Relaxed structures: AuBe on amorphous HfO2

The learned potential PET-MAD made the oxide and the electrode by melting and quenching. DFT then relaxed the atoms toward forces of 0.1 eV/Å.

A periodic stack of oxide and electrode (Au49Be48Hf42O84), relaxed in r2SCAN:
223
Lattice="10.5 0 0 0 10.5 0 0 0 27.4307" pbc="T T T"
Hf 6.309 3.939 0.035
Hf 4.87 10.118 0.045
Hf 1.549 1.259 0.3
O 8.188 5.126 0.574
Hf 8.05 1.1 0.719
Hf 0.238 8.422 0.664
O 10.028 1.904 0.758
O 6.096 2.107 0.985
O 1.473 9.93 1.243
O 0.276 4.499 1.373
O 9.214 9.693 1.477
O 6.59 10.228 1.513
O 1.806 7.463 1.587
O 2.765 5.13 1.848
O 7.286 7.24 1.751
O 4.218 9.273 1.833
O 6.006 4.576 2.022
O 1.688 2.13 2.175
O 9.958 7.135 2.161
O 8.171 2.894 2.269
Hf 10.221 2.95 2.642
Hf 7.814 5.299 2.625
Hf 1.147 5.81 2.783
Hf 8.529 8.403 2.889
Hf 2.548 8.892 2.865
O 4.375 1.237 2.986
Hf 5.885 2.769 2.989
Hf 5.563 10.084 3.263
O 9.602 4.741 3.601
O 1.866 0.02 3.893
Hf 2.716 2.124 3.868
O 6.742 1.249 4.029
O 9.752 1.663 4.111
O 1.503 3.911 4.059
O 1.687 7.395 4.141
O 8.051 6.663 4.163
O 7.166 9.199 4.207
O 4.418 3.282 4.409
O 4.218 8.893 4.381
O 7.15 4.035 4.535
O 9.866 8.978 4.609
Hf 0.328 0.308 5.188
O 5.055 6.014 5.204
Hf 7.996 2.138 5.351
Hf 8.819 5.406 5.546
O 1.616 1.885 5.629
O 0.362 5.639 5.848
Hf 0.789 7.653 5.98
Hf 4.549 7.668 6.011
Hf 8.104 9.091 6.04
O 8.811 0.44 6.14
Hf 5.194 4.262 6.088
O 9.457 3.421 6.158
Hf 1.254 3.815 6.216
O 9.127 7.37 6.473
O 6.436 2.538 6.617
O 2.668 7.33 6.673
O 6.235 8.633 6.666
O 1.035 9.61 6.662
O 3.199 4.066 6.751
Be 9.202 3.527 7.768
Au 7.521 5.235 8.02
Be 8.977 7.173 8.032
Be 6.867 2.47 8.099
Be 1.64 9.677 8.111
Be 6.305 8.735 8.233
Be 2.745 7.387 8.263
Be 3.223 4.101 8.372
Au 4.961 6.05 8.564
Au 2.571 1.264 8.815
Au 0.71 3.464 8.905
Au 4.006 9.311 8.907
Au 8.496 9.319 8.947
Be 10.028 5.399 9.053
Au 0.457 7.669 9.116
Au 6.342 0.464 9.374
Au 8.712 1.913 9.503
Au 4.952 2.877 9.51
Au 2.217 5.697 9.884
Au 0.322 0.032 10.051
Au 8.432 6.765 10.349
Be 2.092 8.985 10.303
Be 4.296 0.805 10.411
Be 4.177 4.805 10.564
Au 6.038 8.182 10.588
Be 3.834 7.277 10.661
Au 2.491 3.039 11.049
Au 6.405 4.971 10.955
Be 0.156 2.098 11.322
Au 9.43 4.059 11.336
Be 0.075 6.249 11.265
Be 2.088 0.735 11.545
Be 8.811 0.456 11.629
Au 7.18 2.398 11.946
Au 3.731 9.508 11.91
Au 9.876 8.749 12.011
Au 1.895 7.392 12.186
Be 7.614 7.988 12.361
Au 4.303 1.571 12.709
Be 5.363 3.748 12.837
Au 4.244 5.908 12.819
Au 1.122 4.76 12.945
Au 6.818 10.188 12.889
Be 5.328 7.998 12.959
Be 6.604 5.799 13.142
Be 1.769 2.405 13.175
Au 8.984 6.183 13.151
Au 0.185 0.697 13.275
Be 9.864 3.091 13.549
Be 8.06 1.521 14.014
Be 7.372 3.66 13.966
Be 0.572 8.533 13.968
Be 8.831 9.554 14.021
Be 2.889 8.224 14.182
Au 3.298 3.498 14.549
Au 6.963 7.71 14.737
Be 5.515 4.797 14.827
Au 4.689 9.658 14.773
Be 7.801 5.494 14.998
Be 3.416 1.215 15.145
Au 5.826 2.14 15.086
Au 2.585 6.101 15.105
Be 1.086 1.872 15.242
Au 1.741 10.005 15.344
Be 7.04 10.487 15.387
Au 0.46 4.116 15.541
Be 4.66 7.123 15.502
Au 9.606 7.681 15.545
Be 8.898 3.052 15.628
Au 9.342 0.67 15.835
Be 1.367 7.805 16.079
Be 6.855 3.832 16.402
Be 6.03 8.822 16.59
Be 5.277 0.592 16.723
Be 6.504 6.224 16.661
Be 3.476 8.856 16.709
Be 3.983 2.586 16.915
Au 8.743 5.194 16.99
Au 4.745 4.785 17.08
Au 2.005 1.295 17.418
Be 0.103 2.609 17.359
Be 2.927 6.472 17.365
Be 10.113 8.518 17.666
Au 0.657 6.333 17.759
Au 7.247 10.341 17.849
Au 2.195 4.024 17.885
Au 4.944 7.499 18.05
Au 7.938 7.613 18.042
Au 8.448 2.686 18.058
Au 1.753 9.046 18.327
Au 9.972 0.301 18.65
Au 5.723 2.319 18.591
Be 6.807 4.595 18.585
Au 4.286 10.287 18.637
Be 3.394 2.177 19.161
Be 8.976 8.922 19.546
Be 7.848 1.276 19.714
O 7.092 5.184 19.982
O 2.962 2.043 20.644
Hf 7.154 7.07 20.788
O 0.529 6.283 21.045
O 8.954 8.356 21.02
O 5.256 7.218 21.119
O 7.755 1.497 21.246
Hf 2.097 0.253 21.345
O 9.552 3.819 21.319
Hf 7.616 3.735 21.367
O 2.395 8.685 21.467
O 6.665 9.541 21.643
O 0.158 10.172 21.601
O 4.171 10.408 21.568
O 5.543 2.985 21.66
Hf 0.501 8.083 21.733
Hf 0.725 4.573 21.932
Hf 5.849 0.93 22.106
O 2.879 4.883 22.087
Hf 8.636 10.212 22.246
Hf 3.614 3.039 22.332
Hf 4.413 8.528 22.256
O 7.522 5.841 22.387
O 1.465 2.599 22.582
O 2.039 0.137 23.432
O 7.73 3.514 23.418
O 9.539 1.105 23.585
O 4.496 1.605 23.566
O 7.103 0.656 23.688
O 0.615 8.046 23.727
O 0.828 5.405 23.778
O 8.621 9.017 23.796
O 3.24 7.679 23.862
Hf 2.93 5.548 24.05
O 5.017 5.811 23.977
O 5.388 8.935 24.006
Hf 0.753 1.673 24.236
Hf 6.967 5.295 24.265
O 3.215 3.572 24.435
Hf 8.086 2.123 24.881
Hf 2.057 9.182 24.924
O 7.034 7.293 24.984
Hf 7.132 9.486 25.015
O 9.976 2.918 25.224
Hf 10.29 6.784 25.207
O 6.189 3.334 25.346
Hf 4.871 7.401 25.438
Hf 4.478 2.235 25.549
O 8.71 5.418 25.481
O 1.157 0.399 25.835
O 5.692 0.613 25.91
O 3.257 6.111 26.004
O 8.213 0.369 26.248
O 1.053 8.11 26.238
O 3.667 9 26.186
O 0.654 5.553 26.5
O 5.936 5.786 26.579
O 9.197 7.833 26.691
O 6.136 8.573 26.792
O 8.041 2.859 26.873
O 1.494 3.12 26.854
Hf 9.887 3.991 26.974
O 3.493 1.123 27.136
O 4.261 3.694 27.09
Hf 7.503 6.932 27.166
Hf 2.56 4.766 27.387

A periodic stack of oxide and electrode (Au49Be48Hf42O84), relaxed in r2SCAN:
223
Lattice="10.5 0 0 0 10.5 0 0 0 27.2695" pbc="T T T"
O 6.912 0.998 0.147
Hf 2.906 2.369 0.114
O 6.403 5.008 0.072
O 1.459 6.369 0.14
O 3.662 4.387 0.27
O 8.578 3.583 0.484
Hf 6.574 3.02 0.697
Hf 5.277 0.12 0.988
O 4.225 8.903 1.071
O 9.819 5.695 1.202
O 9.522 8.517 1.18
O 4.712 2.152 1.256
Hf 5.79 6.831 1.289
O 6.797 9.074 1.295
O 2.179 0.787 1.444
O 1.664 8.653 1.433
Hf 0.266 10.231 1.608
Hf 10.466 3.804 1.71
O 3.594 6.689 1.823
O 2.077 3.248 1.917
Hf 0.551 7.051 2.085
O 10.349 1.845 2.173
O 7.604 6.416 2.235
O 5.546 4.89 2.374
Hf 3.514 4.696 2.461
O 7.059 2.74 2.722
O 8.763 10.387 2.798
Hf 7.941 8.491 2.892
O 5.354 0.186 2.993
O 1.02 5.204 3.063
Hf 3.666 8.561 3.089
Hf 2.134 1.577 3.329
O 5.615 7.715 3.272
O 9.213 3.909 3.631
Hf 7.273 4.748 3.579
O 9.806 7.829 3.568
O 0.666 10.471 3.612
O 3.714 2.943 3.838
O 1.924 7.728 3.87
Hf 9.366 1.415 3.965
Hf 5.809 1.801 4.089
O 3.098 10.401 4.134
O 3.638 5.58 4.277
O 0.765 2.491 4.582
O 7.374 8.881 4.798
O 6.024 3.813 4.907
O 7.504 1.201 5.041
Hf 0.404 4.461 5.002
Hf 0.288 8.905 5.025
O 7.572 6.141 5.099
O 4.091 8.245 5.194
O 9.762 0.212 5.578
Hf 5.995 7.545 5.571
O 4.57 1.572 5.745
Hf 4.152 3.954 5.71
O 0.429 6.558 5.688
Hf 2.585 6.737 5.663
O 2.169 4.63 5.955
Hf 3.837 10.207 6.063
O 1.884 8.88 6.263
Hf 7.996 10.098 6.334
O 4.728 5.952 6.405
O 9.354 8.468 6.438
O 9.556 4.47 6.514
O 5.748 9.588 6.613
Hf 8.943 6.504 6.685
O 7.111 7.384 7.325
Be 1.914 8.92 7.815
Be 4.519 5.87 7.912
Be 9.486 4.075 8.015
Be 5.623 9.818 8.191
Au 5.58 1.705 8.56
Au 3.851 3.774 8.607
Au 3.113 0.26 8.658
Au 3.734 7.869 8.762
Be 7.153 7.356 8.873
Au 7.879 0.139 8.982
Au 7.318 3.784 8.975
Au 0.294 9.995 9.077
Au 9.981 2.099 9.238
Au 0.912 7.332 9.316
Be 2.108 2.341 9.355
Au 8.987 5.959 9.431
Au 0.997 4.416 9.509
Be 3.045 5.78 9.633
Au 5.511 5.771 10.054
Au 5.929 8.843 10.274
Be 4.295 1.87 10.572
Be 8.569 2.986 10.861
Au 8.78 8.368 10.883
Au 1.972 0.893 11.148
Be 0.555 9.254 11.225
Au 6.599 1.69 11.308
Au 3.101 3.692 11.352
Be 4.258 7.304 11.431
Be 0.292 2.543 11.481
Be 6.812 7.17 11.644
Au 9.333 0.531 11.693
Au 2.131 6.301 11.709
Be 5.405 3.667 11.935
Au 7.417 4.932 11.93
Au 4.545 0.016 12.049
Au 10.274 4.699 12.226
Be 7.249 9.772 12.249
Au 2.35 8.992 12.612
Be 0.833 0.295 13.043
Be 3.587 1.957 12.989
Be 5.701 5.833 13.208
Be 9.714 9.129 13.208
Au 8.357 2.684 13.281
Au 5.359 8.114 13.378
Au 8.46 7.059 13.497
Au 1.366 2.552 13.675
Be 3.407 6.749 13.657
Be 1.672 4.97 13.805
Au 4.084 4.33 13.906
Au 0.757 7.206 14.017
Be 5.682 10.482 13.998
Be 9.409 0.78 14.29
Be 8.696 4.834 14.272
Be 6.461 3.692 14.381
Au 7.711 9.59 14.672
Be 7.274 1.38 14.886
Au 4.87 1.903 15.003
Au 0.75 10.062 15.214
Be 2.55 1.241 15.309
Be 9.599 8.215 15.276
Au 3.842 9.702 15.309
Au 6.737 5.813 15.416
Be 8.872 2.703 15.578
Be 2.45 3.429 15.698
Au 0.038 4.278 15.687
Be 4.612 7.382 15.684
Be 2.22 8.127 15.71
Be 0.502 1.868 15.938
Au 2.808 5.901 15.865
Be 5.044 4.265 16.18
Be 6.096 0.156 16.439
Be 8.816 0.7 16.556
Be 8.32 4.484 16.817
Be 8.419 6.862 16.828
Au 6.798 2.567 16.941
Au 0.272 6.881 16.917
Au 6.344 8.319 16.944
Be 2.405 10.332 17.073
Au 9.073 9.039 17.368
Be 2.127 2.076 17.527
Be 4.411 9.393 17.674
Au 3.432 4.008 17.823
Au 4.405 1.277 17.892
Au 0.44 0.413 18.111
Au 9.379 2.666 18.128
Au 6.929 5.723 18.237
Be 2.36 6.206 18.268
Au 0.739 4.626 18.615
Au 4.53 6.881 18.592
Au 2.214 8.586 18.661
Au 7.945 0.357 19.111
Be 7.436 3.732 19.093
Be 2.534 0.523 19.155
Be 0.411 6.964 19.228
Be 5.761 0.433 19.571
Be 8.48 2.252 20.346
Be 3.103 7.014 20.321
Hf 0.863 2.505 20.353
O 7.237 3.229 20.531
O 10.11 6.923 20.503
O 2.297 1.036 20.623
O 7.31 8.07 20.559
Hf 8.044 6.351 20.708
O 5.365 10.447 20.996
O 9.653 2.263 21.413
O 1.619 3.945 21.556
Hf 7.268 9.705 21.62
O 4.295 2.77 21.829
O 2.812 6.753 21.779
O 6.64 5.626 21.89
Hf 0.843 5.921 21.906
Hf 3.788 0.768 21.988
O 9.221 10.136 22.12
Hf 6.04 3.83 22.17
O 9.365 5.46 22.335
O 3.025 9.615 23.023
O 7.09 0.597 23.184
Hf 8.949 1.425 23.206
O 0.774 7.608 23.241
O 7.85 8.242 23.207
O 7.515 3.196 23.34
Hf 2.867 3.579 23.256
O 2.346 1.682 23.357
O 4.699 4.489 23.733
Hf 3.059 7.704 23.678
Hf 9.807 8.916 23.665
O 1.391 5.036 23.751
O 4.683 0.914 23.922
O 5.014 7.671 23.914
Hf 8.789 4.638 23.993
O 10.39 0.3 24.3
O 9.997 3.015 24.294
Hf 6.761 7.708 24.83
Hf 2.962 0.277 24.861
O 7.307 5.676 24.948
Hf 6.28 1.088 25.169
O 8.294 1.392 25.271
O 2.959 6.3 25.326
O 2.905 3.566 25.389
O 9.053 8.579 25.45
O 2.652 8.856 25.501
O 9.828 5.408 25.63
O 6.507 9.585 25.704
Hf 4.765 4.836 25.818
Hf 1.373 5.037 25.821
Hf 10.254 1.75 25.901
O 5.787 2.988 25.965
O 1.696 1.22 26.081
O 4.208 0.723 26.474
O 4.888 6.855 26.678
O 7.42 7.389 26.937
O 0.73 3.385 27.017
Hf 8.193 9.469 27.029
Hf 8.375 5.629 27.07
Hf 3.007 7.625 27.103
O 9.747 0.337 27.252

A periodic stack of oxide and electrode (Au49Be48Hf42O84), relaxed in r2SCAN:
223
Lattice="10.5 0 0 0 10.5 0 0 0 26.9631" pbc="T T T"
O 0.068 2.255 0.082
Hf 1.029 4.104 0.125
O 7.194 9.044 0.339
Hf 1.291 0.641 0.437
O 8.62 0.735 0.36
O 0.612 9.286 0.365
Hf 4.599 6.025 0.552
O 2.948 7.582 0.592
O 5.445 1.452 0.947
O 9.281 7.649 0.895
Hf 3.936 3.008 0.995
O 6.731 5.779 0.979
Hf 0.905 7.474 1.27
O 7.518 3.073 1.597
Hf 7.399 7.547 1.743
O 2.082 3.32 1.803
O 5.284 7.527 1.821
O 10.218 4.069 1.851
Hf 4.147 9.171 1.856
O 2.579 10.469 1.853
Hf 9.329 2.165 1.98
O 4.472 4.746 2.038
O 0.423 0.946 2.296
O 1.015 6.208 2.815
Hf 6.232 1.694 2.857
O 4.388 2.547 3.018
O 8.12 0.876 3.098
O 0.395 8.646 3.059
O 5.204 10.307 3.065
O 7.365 8.666 3.362
Hf 1.025 4.17 3.515
O 8.176 6.29 3.531
Hf 1.404 10.293 3.649
O 3.165 8.621 3.668
O 9.691 2.895 3.963
Hf 4.7 4.344 4.033
O 6.644 3.531 4.106
O 2.824 5.052 4.324
Hf 10.244 7.181 4.342
Hf 8.427 4.461 4.581
O 5.195 6.325 4.585
O 6.242 1.026 4.843
O 10.302 5.223 4.842
Hf 8.117 10.127 4.752
O 10.266 0.281 4.91
O 2.819 0.581 4.917
Hf 3.192 7.005 4.983
Hf 6.972 7.314 5.038
Hf 4.648 10.076 5.125
O 1.394 2.886 5.178
O 8.904 8.285 5.324
O 1.282 7.514 5.561
O 6.417 9.119 5.633
O 4.644 3.272 5.793
Hf 10.142 1.964 6.027
O 8.354 3.173 6.134
O 7.712 5.732 6.101
O 3.943 8.477 6.16
Hf 6.488 2.365 6.309
Hf 2.938 2.176 6.355
O 8.123 0.713 6.498
O 4.59 0.831 6.8
Be 1.379 7.276 7.125
O 1.26 1.468 7.273
Be 3.678 7.945 7.588
Au 2.995 5.675 7.715
Be 7.828 5.814 7.653
Be 8.053 0.612 8.051
Au 9.856 7.66 8.15
Be 4.807 0.831 8.343
Au 5.7 6.728 8.481
Be 0.873 1.445 8.758
Au 9.766 5.111 8.839
Au 9.298 2.456 8.913
Au 3.517 3.244 8.945
Au 1.806 8.854 8.856
Au 7.302 8.963 8.908
Au 6.448 2.406 9.032
Au 9.836 10.185 9.32
Au 4.523 9.146 9.389
Au 7.189 5.065 10.026
Be 6.205 0.237 10.095
Au 1.094 3.41 10.406
Be 2.76 5.109 10.36
Au 4.08 1.107 10.621
Au 9.046 7.439 10.791
Au 1.473 0.605 10.907
Be 9.712 1.328 11.151
Be 2.966 9.238 11.191
Au 3.781 6.989 11.289
Au 4.66 4.16 11.444
Be 10.425 5.527 11.49
Au 7.95 10.136 11.49
Au 9.033 3.512 11.644
Be 5.946 6.24 11.732
Be 10.278 9.534 11.675
Au 1.157 7.69 11.854
Au 6.404 1.848 12.069
Be 2.888 2.595 12.179
Be 6.888 4.078 12.199
Be 8.136 5.867 12.213
Au 4.924 9.658 12.505
Au 2.02 4.858 12.668
Be 0.43 2.847 12.844
Au 7.141 7.932 12.939
Be 9.638 7.43 13.109
Au 9.78 0.668 13.463
Au 2.021 0.927 13.736
Be 8.147 2.387 13.718
Be 5.471 3.274 13.684
Be 4.724 7.555 13.681
Be 7.473 10.44 13.741
Au 9.767 5.204 13.848
Be 0.78 9.176 13.938
Au 6.203 5.479 13.983
Be 4.244 1.049 14.148
Be 3.215 9.408 14.16
Au 2.364 7.173 14.429
Au 3.343 3.333 14.702
Be 5.405 9.738 14.822
Au 9.073 8.824 14.924
Be 3.943 5.608 14.977
Au 6.36 1.464 15.148
Be 1.457 4.958 15.072
Au 0.215 2.795 15.175
Be 0.065 7.017 15.278
Be 8.299 6.361 15.377
Au 6.376 7.807 15.639
Au 7.795 3.877 15.685
Be 5.408 4.12 15.803
Be 4.021 7.981 15.998
Be 1.88 8.813 16.021
Be 7.244 10.004 16.102
Au 0.484 0.124 16.17
Be 9.886 4.699 16.232
Au 3.764 10.308 16.439
Be 4.498 2.123 16.571
Be 1.541 6.716 16.875
Be 7.851 1.987 17.059
Be 3.547 4.085 17.096
Be 8.223 8.134 17.078
Au 4.846 6.096 17.198
Au 2.219 1.979 17.262
Be 0.033 8.617 17.267
Au 1.341 4.552 17.636
Au 9.644 6.472 17.668
Au 8.722 10.345 17.855
Au 9.906 2.56 18.044
Au 5.969 3.612 18.035
Be 8.356 4.329 18.085
Au 6.048 0.871 18.332
Au 2.581 8.22 18.325
Au 6.297 8.731 18.435
Be 0.588 0.543 18.522
Be 3.128 5.903 18.645
Be 3.977 1.84 18.7
Au 7.133 6.082 19.016
Be 7.93 2.253 19.276
Be 8.432 8.132 19.267
Be 4.516 7.973 19.538
O 0.925 0.091 19.971
O 3.329 5.293 20.129
O 3.671 1.765 20.217
Hf 1.373 4.749 20.318
O 0.413 6.453 20.522
O 9.144 8.366 20.59
Hf 0.722 8.568 20.587
O 7.649 2.162 20.768
Hf 5.152 5.528 21.038
Hf 5.604 1.593 21.099
O 1.12 2.899 21.119
O 4.611 7.611 21.057
Hf 2.078 1.154 21.298
O 5.607 3.611 21.506
O 9.519 4.387 21.504
Hf 9.188 6.56 21.759
O 6.044 10.122 21.759
O 2.083 9.511 22.012
O 7.182 5.733 22.063
Hf 7.729 3.614 22.223
Hf 4.267 9.223 22.18
O 3.854 0.826 22.527
O 1.906 4.932 22.514
O 0.189 7.893 22.501
O 9.587 10.302 22.811
O 6.666 1.837 23.04
Hf 0.379 3.611 23.012
Hf 7.695 9.945 23.029
O 4.622 5.748 23.061
O 7.646 7.97 23.168
O 1.422 1.66 23.286
O 9.795 5.611 23.545
O 9.149 2.715 23.638
Hf 0.555 9.371 23.792
O 4.891 8.528 23.881
Hf 6.39 6.497 23.975
O 6.859 4.407 24.121
O 3.793 3.244 24.222
Hf 2.908 5.204 24.206
Hf 3.042 1.343 24.49
Hf 5.731 2.837 24.533
O 2.299 7.052 24.664
O 2.434 9.87 24.821
O 1.164 4.073 24.912
O 7.784 10.32 25.009
O 5.006 0.958 25.068
O 9.935 8.177 25.073
O 10.454 0.284 25.425
Hf 9.621 6.144 25.376
Hf 9.18 1.902 25.517
Hf 3.607 8.296 25.49
O 7.685 6.335 25.558
O 4.915 6.631 25.595
O 7.201 2.26 25.883
O 9.213 4.114 26.129
Hf 6.294 0.276 26.511
O 2.729 1.816 26.515
O 5.354 3.918 26.549
Hf 9.137 9.345 26.576
O 2.995 4.744 26.778
O 4.625 9.539 26.838
Hf 7.327 4.226 26.918
O 0.553 6.048 26.866

A periodic stack of oxide and electrode (Au49Be48Hf42O84), relaxed in r2SCAN:
223
Lattice="10.5 0 0 0 10.5 0 0 0 27.061" pbc="T T T"
Hf 5.161 1.629 0.087
Hf 8.339 9.042 0.152
Hf 7.994 4.355 0.345
Hf 5.354 6.589 0.389
O 1.381 10.299 0.618
O 9.692 7.638 0.69
O 3.932 0.161 0.799
O 6.605 8.387 0.827
O 1.417 4.907 1.085
O 1.813 7.644 1.135
O 1.796 2.386 1.224
O 6.484 0.745 1.346
O 4.156 8.218 1.323
O 4.276 3.058 1.378
O 6.913 5.647 1.433
O 9.911 1.871 1.677
O 9.445 4.729 1.742
O 4.115 5.792 1.916
O 9.002 9.762 1.92
O 7.58 3.121 2.19
Hf 5.446 9.63 2.237
Hf 2.254 0.622 2.307
Hf 8.174 1.178 2.5
Hf 0.486 3.545 2.46
Hf 10.236 8.173 2.673
Hf 3.142 7.303 2.862
Hf 4.201 4.102 3.145
O 1.147 9.643 3.166
Hf 7.957 5.016 3.317
O 1.1 6.615 3.295
O 3.873 10.434 3.329
O 8.876 6.861 3.488
O 6.884 10.276 3.597
O 1.239 1.729 3.686
O 4.92 8.199 3.718
O 2.043 4.104 3.774
O 5.957 4.743 3.849
O 9.495 3.905 4.275
O 9.027 1.06 4.445
O 3.743 5.775 4.499
O 9.622 8.979 4.549
O 4.163 2.719 4.67
O 2.529 7.935 4.846
Hf 0.427 0.029 5.003
Hf 1.729 5.954 5.075
Hf 3.883 9.371 5.245
O 7.516 5.937 5.342
Hf 2.208 2.531 5.442
Hf 7.372 0.091 5.5
O 2.393 0.267 5.482
Hf 5.521 5.995 5.547
Hf 8.842 7.435 5.612
O 7.181 2.257 5.686
O 5.379 0.287 5.88
Hf 9.149 2.794 5.948
O 0.181 6.742 6.048
O 0.374 1.867 6.087
O 4.846 7.758 6.327
O 7.417 8.745 6.311
Hf 5.27 2.302 6.395
O 1.649 4.316 6.355
O 5.424 4.417 6.747
O 3.328 2.212 7.122
Be 0.385 7.446 7.442
Au 10.377 9.682 7.626
Be 1.084 4.372 7.787
Be 4.502 7.905 7.796
Be 7.549 8.774 7.88
Au 8.21 0.702 8.229
Au 9.319 4.259 8.222
Be 5.498 4.452 8.315
Au 2.331 8.52 8.291
Be 3.456 2.136 8.633
Au 8.869 7.055 8.656
Au 5.788 2.093 9.116
Au 6.177 7.048 9.139
Au 3.806 5.693 9.199
Au 4.379 10.142 9.221
Au 1.028 6.264 9.332
Au 10.244 2.05 9.714
Au 2.063 3.744 9.786
Be 4.055 7.892 9.896
Au 7.173 4.456 9.958
Au 7.12 9.421 10.209
Be 4.52 3.779 10.445
Be 9.196 0.006 10.574
Au 0.474 8.897 10.65
Au 3.152 1.517 10.935
Be 2.946 9.562 11.024
Be 0.953 0.556 11.056
Au 9.295 5.82 11.074
Be 5.505 0.355 11.466
Au 2.531 7.102 11.646
Be 1.087 2.826 11.672
Be 0.922 5.236 11.73
Au 6.126 2.666 11.861
Be 9.738 1.623 11.986
Au 5.563 5.642 11.954
Au 4.991 8.416 11.963
Be 0.049 7.383 12.361
Au 7.834 0.414 12.515
Au 3.023 4.252 12.495
Au 7.975 7.616 12.809
Be 10.012 9.808 12.793
Au 9.917 3.724 13
Au 3.755 0.05 13.2
Au 1.139 1.171 13.384
Be 3.394 2.355 13.746
Be 7.05 5.367 13.713
Be 5.814 1.366 13.756
Be 5.231 3.814 13.778
Be 5.521 7.082 13.877
Au 1.268 6.075 13.983
Be 9.262 1.504 14.184
Be 9.751 7.855 14.365
Au 1.351 8.955 14.443
Au 6.091 9.459 14.423
Au 7.52 3.127 14.581
Be 3.242 4.572 14.755
Au 9.035 5.678 14.779
Be 3.781 8.758 14.783
Be 7.479 7.514 15.179
Be 2.792 0.57 15.333
Au 8.877 9.783 15.299
Be 0.517 0.436 15.542
Be 9.987 3.673 15.518
Au 5.523 5.368 15.535
Be 7.102 0.941 15.585
Au 4.81 2.224 15.745
Au 1.868 2.791 15.695
Be 5.367 7.729 16.025
Au 3.115 6.796 16.072
Be 1.34 5.065 16.288
Be 0.864 7.332 16.309
Be 4.743 10.283 16.316
Au 9.265 1.702 16.573
Be 9.132 7.838 16.623
Be 2.614 9.183 16.611
Be 6.92 9.286 16.766
Be 3.64 4.183 16.883
Be 1.343 1.17 17.563
Au 9.783 5.803 17.575
Au 7.087 7.017 17.6
Au 0.509 9.381 17.599
Au 6.297 0.88 17.815
Be 4.838 6.079 17.859
Au 0.469 3.39 18.043
Au 5.644 3.79 17.988
Au 3.496 1.336 18.193
Au 4.484 8.522 18.154
Au 2.714 5.401 18.578
Au 8.536 10.088 18.661
Be 2.519 9.74 18.811
Au 8.021 2.813 18.904
Be 9.212 7.726 18.87
Be 7.249 5.125 19.109
Be 2.432 3.169 19.242
Be 10.166 1.557 19.266
Be 6.64 8.753 19.318
Be 9.656 4.209 19.68
O 10.003 7.466 20.197
O 2.249 9.538 20.399
O 0.358 1.134 20.64
O 7.165 5.569 20.6
Hf 0.14 9.368 20.561
O 2.675 3.081 20.78
O 6.298 8.56 20.866
Hf 4.193 8.713 20.888
O 4.516 0.258 21.012
Hf 2.614 1.11 21.135
O 9.574 4.549 21.171
O 4.493 6.673 21.418
O 5.593 3.461 21.469
Hf 3.527 4.801 21.58
O 7.77 1.828 21.703
Hf 7.622 3.866 21.779
O 1.784 5.634 21.817
O 9.233 9.995 21.831
Hf 10.453 6.317 21.872
Hf 6.446 6.812 21.923
Hf 5.65 1.571 22.171
O 0.673 8.21 22.445
Hf 9.714 1.487 22.458
O 8.457 7.343 22.577
O 1.549 0.299 22.74
O 3.684 1.733 22.877
O 3.603 8.826 23.021
O 6.314 10.333 23.139
O 6.901 5.21 23.313
Hf 8.031 9.269 23.278
O 0.793 2.657 23.377
O 4.043 4.685 23.487
O 8.784 3.118 23.589
O 9.906 5.642 23.72
O 6.363 7.862 23.795
Hf 1.716 9.087 23.89
O 8.836 0.508 24.012
O 6.199 2.553 23.959
Hf 2.3 1.548 24.392
Hf 5.032 9.335 24.506
Hf 8.16 6.426 24.573
Hf 10.436 3.939 24.746
Hf 5.358 4.255 24.83
O 0.815 0.219 25.11
Hf 7.718 1.749 25.145
O 3.236 10.208 25.138
O 8.52 8.36 25.171
O 1.481 5.08 25.61
O 1.535 7.947 25.625
O 6.048 0.372 25.687
O 3.891 2.568 25.664
O 1.309 2.633 25.866
O 6.707 5.678 25.886
O 4.552 8.031 25.967
O 9.247 2.883 26.121
O 9.318 5.504 26.127
O 4.274 5.106 26.426
O 6.61 3.032 26.487
O 8.752 0.433 26.593
Hf 0.151 1.205 26.868
Hf 2.679 3.852 26.941
Hf 0.688 6.444 26.916
Hf 2.857 8.979 26.937
